Relaxed structures from a DFT study of Cu on Ru's site at the coherent twin boundary on (10-11) in Ru (P63/mmc)

They can include metastable forms and reference structures, such as a clean host or a free molecule. Learned potentials proposed many of the starting structures, and made any amorphous part.

A guest at one site (CuRu251), relaxed in r2SCAN:
252
Lattice="0 -9.7272 0 9.465 4.8636 0 0 0 37.0777" pbc="T T T"
Ru 2.705 -4.647 0.808
Ru 5.408 -4.648 0.808
Ru 8.113 -4.647 0.808
Ru 1.352 0.216 0.808
Ru 4.056 0.217 0.808
Ru 6.762 0.216 0.808
Ru 9.464 0.217 0.808
Ru -0.001 -7.266 1.148
Ru 2.705 -7.266 1.148
Ru 6.76 -2.402 1.15
Ru 5.409 2.461 1.15
Ru 1.352 -2.403 1.15
Ru 4.056 -2.404 1.151
Ru 8.113 2.459 1.151
Ru 1.352 -5.775 2.852
Ru 4.056 -5.772 2.862
Ru 6.761 -5.771 2.857
Ru 0 -0.908 2.857
Ru 2.704 -0.908 2.857
Ru 5.409 -0.908 2.857
Ru 8.113 -0.908 2.862
Ru 1.352 -8.388 3.207
Ru 0.001 -3.532 3.202
Ru 2.703 -3.532 3.202
Ru 5.41 -3.527 3.201
Ru 8.113 -3.532 3.205
Ru 4.056 1.331 3.205
Ru 6.759 1.337 3.201
Ru 0.003 -6.909 4.926
Ru 2.701 -6.909 4.926
Ru 5.408 -6.912 4.924
Ru 1.352 -2.043 4.922
Ru 4.057 -2.038 4.926
Ru 6.761 -2.049 4.924
Ru 8.112 2.825 4.926
Ru 0.001 -9.521 5.246
Ru 1.352 -4.656 5.247
Ru 6.758 -4.66 5.243
Ru 2.703 0.206 5.246
Ru 5.411 0.203 5.243
Ru 4.043 -4.671 5.259
Ru 8.127 0.193 5.259
Ru 0.002 -3.166 6.944
Ru 2.702 -3.166 6.944
Ru 5.411 -3.176 6.947
Ru 8.12 -3.169 6.942
Ru 4.049 1.695 6.942
Ru 6.759 1.687 6.947
Ru 1.352 -8.056 6.958
Ru 5.407 -5.753 7.334
Ru 2.711 -5.744 7.315
Ru 1.352 -0.876 7.345
Ru 4.062 -0.897 7.326
Ru 6.762 -0.889 7.334
Ru 9.458 -0.88 7.315
Ru 8.107 3.967 7.326
Ru 0.036 -9.198 9.217
Cu 1.352 -6.903 9.217
Ru 4.033 -6.946 9.217
Ru 1.352 -4.292 9.217
Ru 4.059 -4.322 9.217
Ru 6.761 -4.318 9.217
Ru 2.715 -2.079 9.217
Ru 5.421 -2.074 9.217
Ru 8.136 -2.083 9.217
Ru 2.668 0.529 9.217
Ru 5.408 0.545 9.217
Ru 8.111 0.542 9.217
Ru 6.748 2.79 9.217
Ru 9.455 2.785 9.217
Ru 5.407 -5.753 11.1
Ru 2.711 -5.744 11.118
Ru 1.352 -0.876 11.088
Ru 4.062 -0.897 11.108
Ru 6.762 -0.889 11.1
Ru 9.458 -0.88 11.118
Ru 8.107 3.967 11.108
Ru 1.352 -8.056 11.476
Ru 0.002 -3.166 11.489
Ru 2.702 -3.166 11.489
Ru 5.411 -3.176 11.487
Ru 8.12 -3.169 11.491
Ru 4.049 1.695 11.491
Ru 6.759 1.687 11.487
Ru 0.001 -9.521 13.188
Ru 1.352 -4.656 13.187
Ru 4.043 -4.671 13.174
Ru 6.758 -4.66 13.19
Ru 2.703 0.206 13.188
Ru 5.411 0.203 13.19
Ru 8.127 0.193 13.174
Ru 0.003 -6.909 13.508
Ru 2.701 -6.909 13.508
Ru 5.408 -6.912 13.51
Ru 1.352 -2.043 13.512
Ru 4.057 -2.038 13.508
Ru 6.761 -2.049 13.51
Ru 8.112 2.825 13.508
Ru 1.352 -8.388 15.226
Ru 0.001 -3.532 15.231
Ru 2.703 -3.532 15.231
Ru 5.41 -3.527 15.232
Ru 8.113 -3.532 15.228
Ru 4.056 1.331 15.228
Ru 6.759 1.337 15.232
Ru 1.352 -5.775 15.582
Ru 4.056 -5.772 15.571
Ru 6.761 -5.771 15.576
Ru 0 -0.908 15.576
Ru 2.704 -0.908 15.576
Ru 5.409 -0.908 15.576
Ru 8.113 -0.908 15.571
Ru -0.001 -7.266 17.286
Ru 2.705 -7.266 17.286
Ru 1.352 -2.403 17.283
Ru 4.056 -2.404 17.282
Ru 6.76 -2.402 17.284
Ru 5.409 2.461 17.284
Ru 8.113 2.459 17.282
Ru 2.705 -4.647 17.625
Ru 5.408 -4.648 17.626
Ru 8.113 -4.647 17.625
Ru 1.352 0.216 17.625
Ru 4.056 0.217 17.625
Ru 6.762 0.216 17.626
Ru 9.464 0.217 17.625
Ru 1.352 -6.138 19.339
Ru 4.057 -6.137 19.339
Ru 6.76 -6.137 19.34
Ru 0.001 -1.274 19.34
Ru 2.704 -1.274 19.34
Ru 5.409 -1.274 19.34
Ru 8.113 -1.274 19.339
Ru -0.001 -8.383 19.681
Ru 1.352 -3.519 19.679
Ru 4.056 -3.518 19.68
Ru 6.761 -3.518 19.681
Ru 2.705 1.345 19.681
Ru 5.409 1.346 19.681
Ru 8.113 1.345 19.68
Ru 0 -5.012 21.389
Ru 2.704 -5.012 21.389
Ru 5.408 -5.013 21.389
Ru 8.112 -5.013 21.388
Ru 1.352 -0.15 21.388
Ru 4.057 -0.149 21.388
Ru 6.761 -0.15 21.389
Ru 1.352 -7.255 21.735
Ru 4.056 -7.256 21.735
Ru 0 -2.391 21.736
Ru 2.705 -2.391 21.736
Ru 5.409 -2.392 21.735
Ru 8.113 -2.392 21.735
Ru 6.761 2.472 21.735
Ru 0 -8.741 23.457
Ru 1.352 -3.878 23.456
Ru 4.056 -3.878 23.457
Ru 6.761 -3.878 23.457
Ru 2.704 0.986 23.457
Ru 5.408 0.986 23.457
Ru 8.113 0.986 23.457
Ru 0 -6.124 23.778
Ru 2.704 -6.124 23.778
Ru 5.409 -6.124 23.777
Ru 1.352 -1.261 23.777
Ru 4.056 -1.26 23.777
Ru 6.76 -1.26 23.777
Ru 8.113 3.603 23.777
Ru 1.352 -7.614 25.477
Ru 4.057 -7.614 25.477
Ru 5.408 -2.75 25.477
Ru 8.113 -2.75 25.477
Ru 0 -2.75 25.478
Ru 2.704 -2.75 25.478
Ru 6.761 2.113 25.477
Ru 1.352 -5.036 25.867
Ru 4.056 -5.036 25.868
Ru 6.76 -5.036 25.868
Ru 0 -0.172 25.869
Ru 2.704 -0.172 25.869
Ru 5.409 -0.172 25.868
Ru 8.113 -0.172 25.868
Ru 1.352 -8.705 27.756
Ru 0 -6.465 27.756
Ru 2.704 -6.465 27.756
Ru 5.408 -6.465 27.756
Ru 0 -3.842 27.756
Ru 2.704 -3.842 27.756
Ru 5.409 -3.841 27.756
Ru 8.113 -3.841 27.756
Ru 1.352 -1.602 27.756
Ru 4.056 -1.601 27.756
Ru 6.761 -1.601 27.756
Ru 4.056 1.022 27.756
Ru 6.76 1.022 27.756
Ru 8.113 3.262 27.756
Ru 1.352 -5.036 29.644
Ru 4.056 -5.036 29.643
Ru 6.76 -5.036 29.643
Ru 0 -0.172 29.643
Ru 2.704 -0.172 29.643
Ru 5.409 -0.172 29.643
Ru 8.113 -0.172 29.643
Ru 1.352 -7.614 30.034
Ru 4.057 -7.614 30.034
Ru 5.408 -2.75 30.034
Ru 8.113 -2.75 30.034
Ru 0 -2.75 30.033
Ru 2.704 -2.75 30.033
Ru 6.761 2.113 30.034
Ru 0 -6.124 31.734
Ru 2.704 -6.124 31.734
Ru 5.409 -6.124 31.734
Ru 1.352 -1.261 31.734
Ru 4.056 -1.26 31.734
Ru 6.76 -1.26 31.734
Ru 8.113 3.603 31.734
Ru 0 -8.741 32.054
Ru 1.352 -3.878 32.055
Ru 4.056 -3.878 32.054
Ru 6.761 -3.878 32.054
Ru 2.704 0.986 32.054
Ru 5.408 0.986 32.054
Ru 8.113 0.986 32.054
Ru 1.352 -7.255 33.776
Ru 4.056 -7.256 33.776
Ru 0 -2.391 33.775
Ru 2.705 -2.391 33.775
Ru 5.409 -2.392 33.776
Ru 8.113 -2.392 33.776
Ru 6.761 2.472 33.776
Ru 0 -5.012 34.122
Ru 2.704 -5.012 34.122
Ru 5.408 -5.013 34.123
Ru 8.112 -5.013 34.123
Ru 1.352 -0.15 34.123
Ru 4.057 -0.149 34.123
Ru 6.761 -0.15 34.123
Ru -0.001 -8.383 35.83
Ru 1.352 -3.519 35.832
Ru 4.056 -3.518 35.831
Ru 6.761 -3.518 35.83
Ru 2.705 1.345 35.83
Ru 5.409 1.346 35.83
Ru 8.113 1.345 35.831
Ru 1.352 -6.138 36.172
Ru 4.057 -6.137 36.172
Ru 6.76 -6.137 36.171
Ru 0.001 -1.274 36.171
Ru 2.704 -1.274 36.171
Ru 5.409 -1.274 36.171
Ru 8.113 -1.274 36.172

A guest at one site (CuRu251), relaxed in r2SCAN:
252
Lattice="0 -9.7272 0 9.465 4.8636 0 0 0 37.0777" pbc="T T T"
Ru 0 -4.648 0.804
Ru 2.704 -4.647 0.805
Ru 5.408 -4.648 0.804
Ru 8.112 -4.647 0.803
Ru 1.352 0.216 0.802
Ru 4.057 0.216 0.802
Ru 6.762 0.216 0.803
Ru 0 -7.266 1.144
Ru 2.704 -7.265 1.145
Ru 1.352 -2.404 1.144
Ru 4.056 -2.404 1.144
Ru 6.761 -2.403 1.144
Ru 5.409 2.461 1.144
Ru 8.113 2.46 1.144
Ru 1.35 -5.775 2.849
Ru 4.059 -5.775 2.849
Ru 6.761 -5.772 2.85
Ru 0 -0.91 2.852
Ru 2.704 -0.902 2.854
Ru 5.409 -0.91 2.852
Ru 8.112 -0.908 2.85
Ru 1.351 -8.397 3.195
Ru -0.001 -3.532 3.197
Ru 2.704 -3.522 3.203
Ru 5.409 -3.532 3.197
Ru 8.115 -3.529 3.2
Ru 4.058 1.33 3.195
Ru 6.758 1.335 3.2
Ru 0.008 -6.913 4.932
Ru 2.704 -6.903 4.915
Ru 5.4 -6.913 4.932
Ru 1.347 -2.043 4.915
Ru 4.061 -2.043 4.915
Ru 6.761 -2.044 4.917
Ru 8.113 2.82 4.917
Ru 1.352 -4.66 5.236
Ru 4.056 -4.66 5.236
Ru 6.758 -4.661 5.24
Ru 9.459 -4.663 5.235
Ru 2.704 0.203 5.24
Ru 5.414 0.201 5.235
Ru 8.115 0.202 5.24
Ru 1.349 -8.034 6.93
Ru 0.001 -3.17 6.938
Ru 2.704 -3.172 6.941
Ru 5.408 -3.17 6.938
Ru 8.115 -3.17 6.945
Ru 4.06 1.693 6.93
Ru 6.759 1.693 6.945
Ru 2.704 -5.751 7.32
Ru -0.001 -5.742 7.339
Ru 5.409 -5.742 7.339
Ru 1.358 -0.912 7.309
Ru 4.051 -0.912 7.309
Ru 6.759 -0.883 7.327
Ru 8.114 3.98 7.327
Ru 1.375 -6.936 9.217
Ru 4.033 -6.936 9.217
Ru 1.359 -4.312 9.217
Ru 4.049 -4.312 9.217
Ru 6.786 -4.311 9.217
Ru 9.458 -4.309 9.217
Ru 2.704 -2.057 9.217
Ru 5.41 -2.073 9.217
Ru 8.113 -2.068 9.217
Cu 2.704 0.544 9.217
Ru 5.416 0.554 9.217
Ru 8.088 0.552 9.217
Ru 6.761 2.795 9.217
Ru 9.464 2.791 9.217
Ru 2.704 -5.751 11.113
Ru -0.001 -5.742 11.095
Ru 5.409 -5.742 11.095
Ru 1.358 -0.912 11.124
Ru 4.051 -0.912 11.124
Ru 6.759 -0.883 11.107
Ru 8.114 3.98 11.107
Ru 1.349 -8.034 11.503
Ru 0.001 -3.17 11.496
Ru 2.704 -3.172 11.492
Ru 5.408 -3.17 11.496
Ru 8.115 -3.17 11.489
Ru 4.06 1.693 11.503
Ru 6.759 1.693 11.489
Ru 1.352 -4.66 13.198
Ru 4.056 -4.66 13.198
Ru 6.758 -4.661 13.193
Ru 9.459 -4.663 13.198
Ru 2.704 0.203 13.194
Ru 5.414 0.201 13.198
Ru 8.115 0.202 13.193
Ru 0.008 -6.913 13.502
Ru 2.704 -6.903 13.519
Ru 5.4 -6.913 13.502
Ru 1.347 -2.043 13.518
Ru 4.061 -2.043 13.518
Ru 6.761 -2.044 13.517
Ru 8.113 2.82 13.517
Ru 1.351 -8.397 15.238
Ru -0.001 -3.532 15.237
Ru 2.704 -3.522 15.23
Ru 5.409 -3.532 15.237
Ru 8.115 -3.529 15.233
Ru 4.058 1.33 15.238
Ru 6.758 1.335 15.233
Ru 1.35 -5.775 15.585
Ru 4.059 -5.775 15.585
Ru 6.761 -5.772 15.583
Ru 0 -0.91 15.582
Ru 2.704 -0.902 15.579
Ru 5.409 -0.91 15.582
Ru 8.112 -0.908 15.583
Ru 0 -7.266 17.289
Ru 2.704 -7.265 17.288
Ru 1.352 -2.404 17.29
Ru 4.056 -2.404 17.29
Ru 6.761 -2.403 17.289
Ru 5.409 2.461 17.289
Ru 8.113 2.46 17.289
Ru 0 -4.648 17.629
Ru 2.704 -4.647 17.628
Ru 5.408 -4.648 17.629
Ru 8.112 -4.647 17.631
Ru 1.352 0.216 17.631
Ru 4.057 0.216 17.631
Ru 6.762 0.216 17.631
Ru 1.352 -6.138 19.344
Ru 4.056 -6.138 19.344
Ru 6.76 -6.137 19.344
Ru 0 -1.275 19.344
Ru 2.704 -1.273 19.343
Ru 5.409 -1.275 19.344
Ru 8.113 -1.274 19.344
Ru 0 -8.382 19.684
Ru 1.352 -3.519 19.685
Ru 4.056 -3.519 19.685
Ru 6.761 -3.519 19.685
Ru 2.704 1.345 19.684
Ru 5.409 1.345 19.684
Ru 8.112 1.345 19.685
Ru 0 -5.014 21.392
Ru 2.704 -5.012 21.391
Ru 5.409 -5.014 21.392
Ru 8.113 -5.014 21.392
Ru 1.352 -0.151 21.392
Ru 4.057 -0.151 21.392
Ru 6.76 -0.15 21.392
Ru 1.353 -7.256 21.739
Ru 4.056 -7.256 21.739
Ru 0 -2.392 21.738
Ru 2.704 -2.392 21.738
Ru 5.409 -2.392 21.738
Ru 8.113 -2.392 21.738
Ru 6.761 2.471 21.738
Ru 0 -8.741 23.459
Ru 1.352 -3.878 23.459
Ru 4.056 -3.878 23.459
Ru 6.761 -3.878 23.459
Ru 2.704 0.986 23.46
Ru 5.409 0.986 23.459
Ru 8.113 0.986 23.459
Ru 0 -6.124 23.779
Ru 2.704 -6.125 23.779
Ru 5.409 -6.124 23.779
Ru 1.352 -1.261 23.78
Ru 4.056 -1.261 23.78
Ru 6.761 -1.261 23.78
Ru 8.113 3.603 23.78
Ru 1.352 -7.614 25.479
Ru 4.056 -7.614 25.479
Ru 0 -2.751 25.479
Ru 2.704 -2.751 25.479
Ru 5.408 -2.751 25.479
Ru 8.113 -2.751 25.479
Ru 6.761 2.113 25.479
Ru 1.352 -5.036 25.869
Ru 4.057 -5.036 25.869
Ru 6.761 -5.036 25.869
Ru 0 -0.172 25.869
Ru 2.704 -0.173 25.869
Ru 5.409 -0.172 25.869
Ru 8.113 -0.173 25.869
Ru 1.352 -8.706 27.756
Ru 0 -6.465 27.756
Ru 2.704 -6.466 27.756
Ru 5.409 -6.465 27.756
Ru 0 -3.842 27.756
Ru 2.704 -3.842 27.756
Ru 5.409 -3.842 27.756
Ru 8.113 -3.842 27.756
Ru 1.353 -1.602 27.756
Ru 4.056 -1.602 27.756
Ru 6.761 -1.602 27.756
Ru 4.056 1.022 27.756
Ru 6.76 1.021 27.756
Ru 8.112 3.261 27.756
Ru 1.352 -5.036 29.642
Ru 4.057 -5.036 29.642
Ru 6.761 -5.036 29.642
Ru 0 -0.172 29.642
Ru 2.704 -0.173 29.642
Ru 5.409 -0.172 29.642
Ru 8.113 -0.173 29.642
Ru 1.352 -7.614 30.032
Ru 4.056 -7.614 30.032
Ru 0 -2.751 30.032
Ru 2.704 -2.751 30.032
Ru 5.408 -2.751 30.032
Ru 8.113 -2.751 30.032
Ru 6.761 2.113 30.032
Ru 0 -6.124 31.732
Ru 2.704 -6.125 31.732
Ru 5.409 -6.124 31.732
Ru 1.352 -1.261 31.731
Ru 4.056 -1.261 31.731
Ru 6.761 -1.261 31.731
Ru 8.113 3.603 31.731
Ru 0 -8.741 32.052
Ru 1.352 -3.878 32.052
Ru 4.056 -3.878 32.052
Ru 6.761 -3.878 32.052
Ru 2.704 0.986 32.051
Ru 5.409 0.986 32.052
Ru 8.113 0.986 32.052
Ru 1.353 -7.256 33.772
Ru 4.056 -7.256 33.772
Ru 0 -2.392 33.773
Ru 2.704 -2.392 33.774
Ru 5.409 -2.392 33.773
Ru 8.113 -2.392 33.773
Ru 6.761 2.471 33.773
Ru 0 -5.014 34.12
Ru 2.704 -5.012 34.12
Ru 5.409 -5.014 34.12
Ru 8.113 -5.014 34.119
Ru 1.352 -0.151 34.12
Ru 4.057 -0.151 34.12
Ru 6.76 -0.15 34.119
Ru 0 -8.382 35.827
Ru 1.352 -3.519 35.826
Ru 4.056 -3.519 35.826
Ru 6.761 -3.519 35.826
Ru 2.704 1.345 35.827
Ru 5.409 1.345 35.827
Ru 8.112 1.345 35.826
Ru 1.352 -6.138 36.167
Ru 4.056 -6.138 36.167
Ru 6.76 -6.137 36.167
Ru 0 -1.275 36.167
Ru 2.704 -1.273 36.168
Ru 5.409 -1.275 36.167
Ru 8.113 -1.274 36.167

A guest at one site (CuRu251), relaxed in r2SCAN:
252
Lattice="0 -9.7272 0 9.465 4.8636 0 0 0 37.0777" pbc="T T T"
Ru 0 -4.651 0.811
Ru 2.704 -4.652 0.804
Ru 5.409 -4.651 0.811
Ru 8.113 -4.65 0.808
Ru 1.352 0.212 0.806
Ru 4.056 0.212 0.806
Ru 6.761 0.214 0.808
Ru -0.001 -7.271 1.149
Ru 1.353 -2.41 1.146
Ru 4.056 -2.41 1.146
Ru 6.76 -2.405 1.147
Ru 5.409 2.457 1.149
Ru 8.113 2.459 1.147
Ru 2.704 -7.264 1.151
Ru 1.353 -5.779 2.852
Ru 4.056 -5.779 2.852
Ru 6.762 -5.775 2.854
Ru 0 -0.909 2.861
Ru 2.704 -0.909 2.851
Ru 5.408 -0.909 2.861
Ru 8.111 -0.911 2.854
Ru 1.351 -8.398 3.199
Ru 0.01 -3.543 3.212
Ru 2.704 -3.526 3.206
Ru 5.398 -3.543 3.212
Ru 8.113 -3.53 3.202
Ru 4.058 1.329 3.199
Ru 6.76 1.334 3.202
Ru 0.002 -6.907 4.929
Ru 2.704 -6.93 4.922
Ru 5.406 -6.907 4.929
Ru 1.354 -2.046 4.923
Ru 4.055 -2.046 4.923
Ru 6.762 -2.046 4.921
Ru 8.111 2.818 4.921
Ru 1.353 -4.665 5.241
Ru 4.055 -4.665 5.241
Ru 6.762 -4.662 5.24
Ru 9.463 -4.666 5.248
Ru 2.704 0.201 5.241
Ru 5.41 0.198 5.248
Ru 8.111 0.202 5.24
Ru 1.363 -8.045 6.926
Ru 0.001 -3.173 6.938
Ru 5.408 -3.173 6.938
Ru 8.111 -3.171 6.944
Ru 4.045 1.682 6.926
Ru 6.763 1.693 6.944
Ru 2.704 -3.141 6.963
Cu 2.704 -5.709 7.305
Ru 5.412 -5.743 7.335
Ru 1.353 -0.884 7.33
Ru 4.055 -0.884 7.33
Ru 6.779 -0.883 7.329
Ru 9.462 -0.88 7.335
Ru 8.094 3.98 7.329
Ru 0.002 -9.178 9.217
Ru 1.384 -6.931 9.192
Ru 4.025 -6.931 9.192
Ru 6.757 -4.32 9.223
Ru 2.704 -2.076 9.223
Ru 5.419 -2.066 9.215
Ru 8.114 -2.079 9.217
Ru 2.704 0.548 9.232
Ru 5.407 0.549 9.217
Ru 8.116 0.544 9.223
Ru 6.76 2.784 9.217
Ru 9.455 2.798 9.215
Ru 1.35 -4.291 9.258
Ru 4.058 -4.291 9.258
Ru 0.004 -5.758 11.098
Ru 5.404 -5.758 11.098
Ru 2.704 -5.733 11.095
Ru 1.345 -0.883 11.102
Ru 4.064 -0.883 11.102
Ru 6.755 -0.883 11.104
Ru 8.118 3.98 11.104
Ru 1.35 -8.03 11.476
Ru 0.006 -3.181 11.478
Ru 2.704 -3.165 11.498
Ru 5.403 -3.181 11.478
Ru 8.113 -3.166 11.492
Ru 4.058 1.698 11.476
Ru 6.761 1.698 11.492
Ru 0.001 -9.524 13.19
Ru 1.351 -4.662 13.194
Ru 4.058 -4.662 13.194
Ru 6.757 -4.658 13.188
Ru 2.704 0.215 13.182
Ru 5.408 0.203 13.19
Ru 8.116 0.206 13.188
Ru 0 -6.908 13.509
Ru 2.704 -6.904 13.507
Ru 5.408 -6.908 13.509
Ru 1.351 -2.041 13.514
Ru 4.057 -2.041 13.514
Ru 6.761 -2.04 13.513
Ru 8.113 2.824 13.513
Ru 1.352 -8.391 15.23
Ru 0.001 -3.528 15.232
Ru 2.704 -3.528 15.232
Ru 5.408 -3.528 15.232
Ru 8.112 -3.529 15.231
Ru 4.057 1.336 15.23
Ru 6.761 1.335 15.231
Ru 1.353 -5.771 15.58
Ru 4.056 -5.771 15.58
Ru 6.76 -5.77 15.578
Ru 0.001 -0.906 15.577
Ru 2.704 -0.907 15.575
Ru 5.408 -0.906 15.577
Ru 8.113 -0.907 15.578
Ru 0 -7.266 17.286
Ru 2.704 -7.265 17.286
Ru 1.352 -2.402 17.285
Ru 4.056 -2.402 17.285
Ru 6.761 -2.401 17.286
Ru 5.408 2.461 17.286
Ru 8.113 2.463 17.286
Ru 0 -4.646 17.626
Ru 2.704 -4.647 17.627
Ru 5.409 -4.646 17.626
Ru 8.112 -4.646 17.627
Ru 1.353 0.217 17.627
Ru 4.056 0.217 17.627
Ru 6.761 0.217 17.627
Ru 1.352 -6.137 19.341
Ru 4.057 -6.137 19.341
Ru 6.761 -6.137 19.341
Ru 0 -1.273 19.34
Ru 2.704 -1.272 19.341
Ru 5.409 -1.273 19.34
Ru 8.113 -1.273 19.341
Ru 0 -8.382 19.681
Ru 1.353 -3.518 19.682
Ru 4.056 -3.518 19.682
Ru 6.761 -3.518 19.682
Ru 2.704 1.346 19.682
Ru 5.409 1.346 19.681
Ru 8.113 1.346 19.682
Ru 0 -5.013 21.389
Ru 2.704 -5.013 21.39
Ru 5.408 -5.013 21.389
Ru 8.113 -5.013 21.39
Ru 1.352 -0.149 21.389
Ru 4.056 -0.149 21.389
Ru 6.761 -0.149 21.39
Ru 1.352 -7.255 21.736
Ru 4.056 -7.255 21.736
Ru 0 -2.391 21.736
Ru 2.704 -2.392 21.735
Ru 5.409 -2.391 21.736
Ru 8.113 -2.392 21.736
Ru 6.76 2.472 21.736
Ru 0 -8.741 23.458
Ru 1.352 -3.877 23.457
Ru 4.056 -3.877 23.457
Ru 6.761 -3.878 23.458
Ru 2.704 0.986 23.458
Ru 5.409 0.986 23.458
Ru 8.113 0.986 23.458
Ru 0 -6.124 23.778
Ru 2.704 -6.125 23.778
Ru 5.409 -6.124 23.778
Ru 1.352 -1.26 23.778
Ru 4.056 -1.26 23.778
Ru 6.761 -1.261 23.778
Ru 8.113 3.603 23.778
Ru 1.352 -7.614 25.478
Ru 4.056 -7.614 25.478
Ru 0 -2.751 25.478
Ru 2.704 -2.751 25.478
Ru 5.409 -2.751 25.478
Ru 8.113 -2.751 25.478
Ru 6.761 2.113 25.478
Ru 1.352 -5.036 25.868
Ru 4.056 -5.036 25.868
Ru 6.761 -5.036 25.869
Ru 0 -0.173 25.869
Ru 2.704 -0.173 25.869
Ru 5.408 -0.173 25.869
Ru 8.113 -0.173 25.869
Ru 1.352 -8.706 27.756
Ru 0 -6.466 27.756
Ru 2.704 -6.466 27.756
Ru 5.408 -6.466 27.756
Ru 0 -3.843 27.756
Ru 2.704 -3.842 27.756
Ru 5.408 -3.843 27.756
Ru 8.113 -3.843 27.756
Ru 1.352 -1.602 27.755
Ru 4.057 -1.602 27.755
Ru 6.761 -1.602 27.755
Ru 4.057 1.021 27.756
Ru 6.761 1.021 27.756
Ru 8.113 3.261 27.755
Ru 1.352 -5.037 29.642
Ru 4.056 -5.037 29.642
Ru 6.761 -5.037 29.643
Ru 0 -0.174 29.643
Ru 2.704 -0.174 29.643
Ru 5.408 -0.174 29.643
Ru 8.113 -0.174 29.643
Ru 1.352 -7.615 30.033
Ru 4.056 -7.615 30.033
Ru 0 -2.752 30.034
Ru 2.704 -2.753 30.035
Ru 5.409 -2.752 30.034
Ru 8.113 -2.752 30.034
Ru 6.761 2.111 30.034
Ru 0 -6.126 31.734
Ru 2.704 -6.126 31.734
Ru 5.408 -6.126 31.734
Ru 1.352 -1.262 31.733
Ru 4.057 -1.262 31.733
Ru 6.761 -1.263 31.733
Ru 8.113 3.601 31.733
Ru 0 -8.743 32.054
Ru 1.353 -3.879 32.054
Ru 4.056 -3.879 32.054
Ru 6.761 -3.88 32.054
Ru 2.704 0.984 32.054
Ru 5.409 0.984 32.054
Ru 8.113 0.984 32.054
Ru 1.352 -7.258 33.774
Ru 4.056 -7.258 33.774
Ru 0 -2.394 33.776
Ru 2.704 -2.394 33.776
Ru 5.409 -2.394 33.776
Ru 8.113 -2.394 33.775
Ru 6.761 2.47 33.775
Ru -0.001 -5.016 34.122
Ru 2.704 -5.015 34.122
Ru 5.409 -5.016 34.122
Ru 8.113 -5.016 34.122
Ru 1.352 -0.152 34.121
Ru 4.056 -0.152 34.121
Ru 6.761 -0.152 34.122
Ru 0 -8.385 35.83
Ru 1.351 -3.522 35.829
Ru 4.057 -3.522 35.829
Ru 6.761 -3.522 35.829
Ru 2.704 1.341 35.83
Ru 5.408 1.343 35.83
Ru 8.113 1.342 35.829
Ru 1.352 -6.141 36.17
Ru 4.057 -6.141 36.17
Ru 6.762 -6.14 36.171
Ru 0 -1.278 36.172
Ru 2.704 -1.278 36.171
Ru 5.408 -1.278 36.172
Ru 8.112 -1.277 36.171
